Relaxed point defects in Hf3BN2 (Immm)

Each is one defect in a periodic cell, named by the atoms that it adds and removes. Nearby atoms may have rearranged, and its site needn't be the most stable one. Unless it was free, the lattice is the bulk crystal's, which may come from another functional.

Al in place of one Hf atom (AlB9Hf26N18), relaxed in PBEsol:
54
Lattice="4.8805 6.8633 4.8785 -4.8805 6.8633 4.8785 -4.8805 -6.8633 4.8785" pbc="T T T"
Hf -1.62 -2.254 1.656
Hf -1.62 2.259 1.656
Hf 0 0.003 3.215
N -3.249 -2.3 3.266
N -3.249 2.305 3.266
N 0.004 2.289 3.262
B -4.875 -4.656 4.88
Hf -4.879 -2.325 4.881
Hf -1.629 -2.285 4.88
B -4.88 0.002 4.881
B -1.622 0.003 4.88
Hf -4.879 2.33 4.881
Hf -1.629 2.29 4.88
B -1.622 4.58 4.88
B 1.631 4.581 4.88
B -4.875 4.661 4.88
Hf -1.619 6.866 4.881
Hf 1.648 6.866 4.881
N -3.248 -2.3 6.495
Hf -6.492 0.003 6.523
Hf -3.266 0.003 6.521
Hf 0.001 0.003 6.543
N -3.248 2.305 6.495
N 0.004 2.289 6.498
Hf -3.252 4.604 6.534
Hf 0.004 4.575 6.542
N -3.232 6.866 6.5
N 0.003 6.866 6.499
N 3.23 6.866 6.515
Hf -3.252 9.128 6.534
Hf 0.004 9.157 6.542
Hf -4.876 -2.289 8.097
Hf -1.62 -2.255 8.104
N -8.116 0.003 8.14
N -4.877 0.003 8.14
N -1.646 0.003 8.127
Hf -4.876 2.294 8.097
Hf -1.62 2.26 8.104
N -4.877 4.58 8.14
N -1.625 4.564 8.145
Hf -1.611 6.866 8.117
Hf 1.613 6.866 8.119
N -1.625 9.168 8.145
Al -9.698 0.002 9.75
B -6.502 2.288 9.759
B -3.25 2.288 9.759
Hf -3.245 4.578 9.759
B -3.253 6.866 9.759
Hf -3.245 9.154 9.759
N -4.877 4.579 11.377
N -1.625 4.564 11.373
N -1.625 9.168 11.373
Hf -3.252 4.603 12.984
Hf -3.252 9.129 12.984
